Relaxed surfaces of LaNi4B (P6/mmm)

Miller indices refer to the conventional cell with roughly a = 5.1 Å, c = 6.9 Å. A slab's termination, or an adsorbate's site, needn't be the most stable one. Unless it was free, the lattice is the bulk crystal's, which may come from another functional.

A (0001) slab (4 B, 4 La and 16 Ni atoms), relaxed in r2SCAN with the first 9 atoms held:
24
Lattice="5.0742 0 0 -2.5371 4.3944 0 0 0 27.4593" pbc="T T F"
La 0 0 12.709
Ni 2.537 1.465 12.709
Ni 0 2.93 12.709
Ni 2.537 0 14.75
Ni -1.269 2.197 14.75
Ni 1.269 2.197 14.75
La 0 0 16.174
B 2.537 1.465 16.174
B 0 2.93 16.174
Ni 2.537 0 7.919
Ni -1.269 2.197 7.919
Ni 1.269 2.197 7.919
La 0 0 9.012
B 2.537 1.465 9.289
B 0 2.93 9.289
Ni 2.537 0 10.703
Ni -1.269 2.197 10.703
Ni 1.269 2.197 10.703
Ni 2.537 0 17.582
Ni -1.269 2.197 17.582
Ni 1.269 2.197 17.582
Ni 2.537 1.465 19.529
Ni 0 2.93 19.529
La 0 0 19.873

A (10-11) slab (12 B, 12 La and 48 Ni atoms), relaxed in r2SCAN:
72
Lattice="8.5893 0 0 -2.9976 9.6955 0 0 0 26.7735" pbc="T T F"
La 2.576 0.789 7.694
Ni 3.264 3.448 8.737
Ni 5.522 4.359 8.697
Ni 1.634 8.686 8.735
Ni 4 9.211 8.716
Ni 0.191 1.365 8.994
B 1.329 3.035 9.009
Ni -0.482 3.859 9.001
Ni -1.236 6.233 8.991
B -0.202 7.936 9.003
Ni -2.091 8.674 8.978
La 3.893 6.492 9.367
La 5.595 1.747 9.68
B 1.325 0.406 10.321
Ni 1.703 4.519 10.327
B -0.14 5.273 10.297
Ni 0.941 6.932 10.324
Ni 2.47 2.048 10.455
Ni 0.186 9.384 10.453
Ni 6.51 4.669 10.809
Ni 5.008 9.517 10.83
Ni 4.109 3.989 10.914
Ni 2.653 8.717 10.899
La -0.171 2.624 11.525
La -1.755 7.406 11.476
Ni 2.649 6.133 12.01
Ni 4.09 1.262 12.169
Ni 1.699 0.513 12.309
Ni 0.23 5.394 12.294
Ni 6.482 0.68 12.627
Ni 5.746 3.111 12.633
Ni 4.984 5.516 12.634
Ni 4.221 7.942 12.628
B 6.909 4.793 12.783
B 5.391 9.633 12.799
La 2.606 3.502 13.404
La 1.083 8.261 13.37
B 6.888 2.13 13.975
B 5.37 6.97 13.991
Ni 0.205 1.388 14.147
Ni -0.532 3.821 14.145
Ni -1.294 6.247 14.139
Ni -2.056 8.652 14.14
Ni 4.988 1.555 14.465
Ni 3.459 6.368 14.479
Ni 2.596 0.805 14.604
Ni 1.041 5.63 14.763
La 3.861 9.139 15.249
La 5.445 4.357 15.297
Ni 7.271 2.246 15.943
Ni 1.037 3.046 15.874
Ni -0.42 7.773 15.86
Ni 5.769 7.094 15.965
Ni 4.217 0.02 16.318
Ni 3.503 2.379 16.321
Ni 2.748 4.831 16.45
Ni 1.987 7.244 16.447
B 5.362 1.662 16.453
B 3.83 6.49 16.476
La 1.092 0.321 17.094
La -0.203 5.271 17.407
Ni 6.496 0.703 17.78
Ni 5.78 3.089 17.795
B 3.892 3.827 17.771
Ni 4.926 5.53 17.783
Ni 4.172 7.904 17.773
B 2.361 8.728 17.764
Ni 2.055 3.077 18.038
Ni 0.425 8.315 18.036
Ni -0.311 2.552 18.058
Ni -1.832 7.404 18.076
La 4.111 1.278 19.079

A (10-10) slab (6 B, 6 La and 24 Ni atoms), relaxed in r2SCAN with the first 12 atoms held:
36
Lattice="5.0742 0 0 0 6.9303 0 0 0 27.3583" pbc="T T F"
Ni 0 0 12.214
B 0 3.465 12.214
Ni 1.269 2.041 12.947
Ni 3.806 2.041 12.947
Ni 1.269 4.889 12.947
Ni 3.806 4.889 12.947
Ni 2.537 0 13.679
B 2.537 3.465 13.679
La 0 0 15.144
Ni 2.537 2.041 15.144
La 0 3.465 15.144
Ni 2.537 4.889 15.144
B 2.537 3.465 7.939
Ni 2.537 0 8.379
Ni 1.269 2.124 8.519
Ni 3.805 2.124 8.519
Ni 1.269 4.806 8.519
Ni 3.805 4.806 8.519
Ni 0 0 8.981
B 0 3.465 9.239
Ni 0 2.03 10.741
La 2.537 3.465 10.723
Ni 0 4.9 10.741
La 2.537 0 10.839
Ni 2.537 0 16.61
B 2.537 3.465 16.645
Ni 1.293 2.071 17.365
Ni 3.781 2.071 17.365
Ni 1.293 4.859 17.365
Ni 3.781 4.859 17.365
Ni 0 0 18.048
B 0 3.465 18.167
La 2.537 0 19.308
Ni 0 1.995 19.429
Ni 0 4.935 19.429
La 2.537 3.465 19.8

A (10-12) slab (8 B, 8 La and 32 Ni atoms), relaxed in r2SCAN:
48
Lattice="5.0742 0 0 0 11.1924 0 0 0 26.0391" pbc="T T F"
Ni 2.537 1.5 8.008
B 2.537 3.488 8.171
La 0 2.145 8.329
Ni 0 8.781 8.381
La 2.537 7.553 8.788
Ni 1.229 4.757 8.906
Ni 3.845 4.757 8.906
Ni 1.254 10.776 9.215
Ni 3.82 10.776 9.215
Ni 0 6.691 9.751
B 2.537 1.016 9.871
Ni 2.537 3.046 10.098
Ni 0 9.071 10.65
B 0 11.124 10.723
Ni 2.537 5.458 10.833
Ni 1.245 1.358 11.36
Ni 3.829 1.358 11.36
La 0 4.206 11.636
La 2.537 9.905 11.647
Ni 1.262 7.277 11.886
Ni 3.812 7.277 11.886
Ni 2.537 3.133 12.596
B 0 8.744 12.615
Ni 0 10.781 12.739
Ni 2.537 5.543 13.3
Ni 0 1.999 13.443
B 2.537 7.58 13.425
Ni 1.275 9.047 14.153
Ni 3.799 9.047 14.153
La 2.537 0.926 14.403
La 0 6.419 14.392
Ni 1.292 3.773 14.679
Ni 3.782 3.773 14.679
Ni 0 10.866 15.206
B 2.537 5.2 15.316
Ni 2.537 7.253 15.389
Ni 0 2.085 15.941
B 0 4.116 16.168
Ni 2.537 9.633 16.288
Ni 1.283 5.549 16.824
Ni 3.791 5.549 16.824
Ni 1.308 0.375 17.133
Ni 3.766 0.375 17.133
La 0 8.771 17.251
La 2.537 2.987 17.71
Ni 2.537 7.543 17.658
B 0 1.644 17.868
Ni 0 3.631 18.031

A (11-22) slab (12 B, 12 La and 48 Ni atoms), relaxed in r2SCAN:
72
Lattice="8.5893 0 0 0 8.7887 0 0 0 27.5576" pbc="T T F"
Ni 0.307 0 8.015
La 1.188 4.394 8.253
La 5.435 0 8.55
B 1.344 1.516 8.644
B 1.344 7.272 8.644
Ni 3.198 2.236 8.684
Ni 3.198 6.553 8.684
Ni 8.021 2.208 8.897
Ni 5.465 3.027 8.896
Ni 5.465 5.762 8.896
Ni 8.021 6.581 8.897
Ni 2.463 0 9.407
Ni 7.3 4.394 9.84
Ni 1.708 2.238 10.533
Ni 1.708 6.551 10.533
La 8.398 0 10.661
Ni 4.184 1.377 10.666
B 8.437 2.957 10.68
B 8.437 5.831 10.68
Ni 4.184 7.412 10.666
La 3.985 4.394 10.787
Ni 6.525 2.194 10.904
Ni 6.525 6.595 10.904
Ni 0.977 4.394 11.502
Ni 5.762 0 11.931
Ni 0.195 2.212 12.551
Ni 0.195 6.577 12.551
La 2.593 0 12.743
La 6.88 4.394 12.729
B 6.898 1.468 12.759
Ni 2.574 2.913 12.805
Ni 2.574 5.876 12.805
B 6.898 7.321 12.759
Ni 4.985 2.18 12.948
Ni 4.985 6.609 12.948
Ni 8.034 0 13.582
Ni 4.244 4.394 13.975
Ni 7.294 2.215 14.609
Ni 7.294 6.574 14.609
La 5.398 0 14.829
Ni 1.115 1.481 14.753
B 5.38 2.927 14.798
La 1.096 4.394 14.815
B 5.38 5.862 14.798
Ni 1.115 7.307 14.753
Ni 3.495 2.183 15.006
Ni 3.495 6.606 15.006
Ni 6.516 4.394 15.627
Ni 2.712 0 16.056
Ni 5.754 2.2 16.653
Ni 5.754 6.588 16.653
La 8.294 0 16.771
B 3.841 1.437 16.877
Ni 8.095 3.018 16.892
La 3.881 4.394 16.897
Ni 8.095 5.771 16.892
B 3.841 7.352 16.877
Ni 1.982 2.156 17.025
Ni 1.982 6.633 17.025
Ni 4.979 0 17.718
Ni 1.226 4.394 18.15
Ni 6.814 1.368 18.661
Ni 4.258 2.187 18.66
Ni 4.258 6.602 18.66
Ni 6.814 7.421 18.661
Ni 0.492 2.159 18.874
B 2.346 2.878 18.914
B 2.346 5.911 18.914
Ni 0.492 6.63 18.874
La 6.844 4.394 19.008
La 2.502 0 19.305
Ni 3.382 4.394 19.543

A (11-23) slab (12 B, 12 La and 48 Ni atoms), relaxed in r2SCAN with the first 29 atoms held:
72
Lattice="8.7887 0 0 4.3944 10.2937 0 0 0 25.8886" pbc="T T F"
Ni 6.592 6.978 11.236
Ni 10.986 6.978 11.236
La 4.394 8.875 11.435
B 7.324 8.875 11.435
B 10.253 8.875 11.435
Ni 2.197 0.478 11.634
Ni 6.592 0.478 11.634
Ni 4.394 6.04 12.09
Ni 1.465 2.79 12.289
La 4.394 2.79 12.289
Ni 7.324 2.79 12.289
Ni 8.789 9.833 12.488
Ni 2.197 5.102 12.944
Ni 6.592 5.102 12.944
B 5.859 6.999 13.143
La 8.789 6.999 13.143
B 11.718 6.999 13.143
Ni 6.592 8.895 13.342
Ni 10.986 8.895 13.342
Ni 8.789 4.164 13.798
Ni 2.93 0.914 13.997
Ni 5.859 0.914 13.997
La 8.789 0.914 13.997
Ni 4.394 7.957 14.196
Ni 2.197 3.226 14.652
Ni 6.592 3.226 14.652
La 4.394 5.123 14.851
B 7.324 5.123 14.851
B 10.253 5.123 14.851
La 8.618 2.255 7.725
Ni 2.124 0.705 8.008
Ni 8.526 4.752 8.012
B 2.957 2.487 8.138
Ni 2.086 4.184 8.427
La 4.245 6.36 8.673
Ni 4.386 9.898 8.819
B 6.611 4.231 8.881
Ni 10.109 6.431 8.988
Ni 4.49 3.341 9.054
Ni 7.154 6.244 9.087
La 4.536 0.261 9.176
Ni 6.578 8.838 9.567
Ni 11.047 8.846 9.613
B 7.31 0.546 9.734
B 1.477 0.484 9.791
Ni 6.617 2.444 9.917
Ni 2.263 2.335 9.983
Ni 8.783 7.921 10.401
Ni 3.071 4.702 10.581
Ni 5.806 4.72 10.588
Ni 8.789 1.48 10.741
La 8.874 4.558 10.722
Ni 6.584 7.004 15.006
Ni 10.998 7.016 15.021
Ni 4.409 2.27 15.58
Ni 5.942 9.275 15.641
Ni 11.651 9.289 15.771
Ni 8.777 6 15.883
La 8.865 9.624 15.909
Ni 6.729 1.423 16.23
Ni 2.155 1.4 16.284
B 2.897 3.205 16.557
B 5.902 3.211 16.558
Ni 2.196 5.118 16.673
Ni 6.583 5.134 16.678
Ni 8.816 0.451 16.834
La 8.798 3.293 17.094
Ni 10.106 7.487 17.149
Ni 7.353 7.655 17.14
Ni 4.398 4.105 17.388
La 4.368 7.674 17.422
Ni 6.412 9.811 17.792

A (10-13) slab (12 B, 12 La and 48 Ni atoms), relaxed in r2SCAN with the first 27 atoms held:
72
Lattice="5.0742 0 0 2.5371 14.8937 0 0 0 28.8281" pbc="T T F"
B 2.537 11.32 12.25
Ni 5.074 8.064 12.353
La 5.074 3.225 12.591
Ni 2.537 13.279 12.829
B 5.074 10.023 12.932
Ni 2.537 1.928 13.273
Ni 1.269 6.119 13.376
Ni 3.806 6.119 13.376
La 2.537 8.727 13.613
Ni 3.806 11.334 13.851
Ni 6.343 11.334 13.851
Ni 5.074 0.632 13.954
B 5.074 7.43 14.295
Ni 2.537 4.175 14.398
La 5.074 14.229 14.636
Ni 5.074 9.389 14.874
B 2.537 6.134 14.977
Ni 2.537 12.932 15.317
Ni 1.269 2.23 15.42
Ni 3.806 2.23 15.42
La 5.074 4.837 15.658
Ni 1.269 7.445 15.896
Ni 3.806 7.445 15.896
Ni 5.074 11.636 15.999
B 2.537 3.541 16.34
Ni 5.074 0.285 16.443
La 2.537 10.339 16.681
Ni 2.537 12.075 8.141
La 5.074 10.847 8.403
Ni 2.537 1.13 8.495
La 5.074 1.719 8.978
B 2.537 3.053 9.011
Ni 2.537 9.827 9.279
Ni 3.795 13.922 9.334
Ni 6.353 13.923 9.334
Ni 1.238 4.181 9.958
Ni 3.836 4.181 9.958
Ni 5.074 8.48 9.957
B 2.537 0.326 10.244
La 2.537 6.994 10.216
Ni 2.537 12.018 10.413
Ni 2.537 2.285 10.835
B 2.537 14.004 10.887
Ni 5.074 5.923 11.14
Ni 3.81 10.013 11.352
Ni 6.338 10.013 11.352
La 5.074 12.646 11.565
Ni 1.243 0.397 11.778
Ni 3.831 0.397 11.778
Ni 2.537 4.564 11.964
Ni 2.537 5.495 16.841
B 5.074 2.245 17.043
Ni 5.074 8.99 17.291
Ni 3.789 13.19 17.44
Ni 6.359 13.19 17.44
Ni 1.265 3.606 17.895
Ni 3.81 3.606 17.895
La 2.537 1.056 18.001
Ni 2.537 7.624 18.114
Ni 5.074 11.233 18.412
B 2.537 14.452 18.368
Ni 5.074 1.52 18.906
La 5.074 6.59 18.946
B 5.074 13.149 18.961
Ni 2.537 5.348 19.133
Ni 3.767 9.338 19.295
Ni 6.382 9.338 19.295
Ni 3.789 14.343 19.893
Ni 6.36 14.343 19.893
B 5.074 10.438 20.24
La 2.537 11.763 20.349
Ni 5.074 12.347 20.735

A (20-21) slab (10 B, 10 La and 40 Ni atoms), relaxed in r2SCAN with the first 24 atoms held:
60
Lattice="5.0742 0 0 2.5371 14.5404 0 0 0 25.7631" pbc="T T F"
La 5.074 9.909 10.962
Ni 2.537 6.164 11.311
Ni 1.269 3.996 11.392
Ni 3.806 3.996 11.392
Ni 2.537 11.267 11.392
B 5.074 2.418 11.66
La 5.074 13.212 12.009
B 2.537 9.467 12.358
Ni 5.074 0.618 12.626
Ni 3.806 7.888 12.626
Ni 6.343 7.888 12.626
Ni 5.074 5.721 12.707
La 2.537 1.975 13.056
Ni 2.537 12.77 13.405
Ni 5.074 3.332 13.486
Ni 3.806 10.603 13.486
Ni 6.343 10.603 13.486
B 5.074 9.024 13.754
La 2.537 5.278 14.103
B 5.074 1.532 14.452
Ni 5.074 7.224 14.72
Ni 3.806 14.494 14.72
Ni 6.343 14.494 14.72
Ni 5.074 12.327 14.801
La 2.537 14.116 8.037
B 5.074 10.727 8.255
Ni 3.763 9.324 8.507
Ni 6.386 9.325 8.507
Ni 2.537 1.778 8.566
La 5.074 3.328 8.665
Ni 2.537 7.025 8.793
Ni 3.817 11.876 9.21
Ni 6.331 11.876 9.21
Ni 5.074 14.032 9.332
Ni 2.537 4.695 9.399
B 2.537 10.389 9.565
La 5.074 6.648 9.908
B 2.537 2.878 10.181
Ni 1.234 1.296 10.519
Ni 3.841 1.296 10.519
Ni 2.537 8.576 10.572
Ni 2.537 13.642 10.624
La 2.537 8.563 15.148
Ni 1.251 2.684 15.531
Ni 3.822 2.683 15.531
Ni 5.074 9.927 15.539
Ni 5.074 4.791 15.752
B 2.537 1.068 15.898
La 2.537 11.908 16.213
Ni 2.537 4.481 16.615
B 5.074 8.102 16.561
Ni 5.074 13.826 16.724
Ni 1.281 6.616 16.885
Ni 3.793 6.616 16.885
Ni 5.075 11.485 17.31
La 5.073 0.905 17.443
Ni 2.536 2.185 17.463
Ni 3.843 9.208 17.586
Ni 6.305 9.208 17.586
B 2.537 7.791 17.802
